Relaxed crystal structures

Ni2InSb (P-6m2), relaxed in r2SCAN+rVV10:
{"group": "P-6m2", "cell": {"a": 3.932, "c": 5.045}, "sites": [["Ni", "2g", 0, 0, 0.2567], ["In", "1c", "1/3", "2/3", 0], ["Sb", "1f", "2/3", "1/3", 0.5]]}

Ni2InSb (Pmma), relaxed in r2SCAN+rVV10:
{"group": "Pmma", "cell": {"a": 5.034, "b": 3.937, "c": 6.812}, "sites": [["Ni", "2a", 0, 0, 0], ["Ni", "2d", 0, 0.5, 0.5], ["In", "2e", 0.25, 0, 0.3351], ["Sb", "2f", 0.25, 0.5, 0.8282]]}
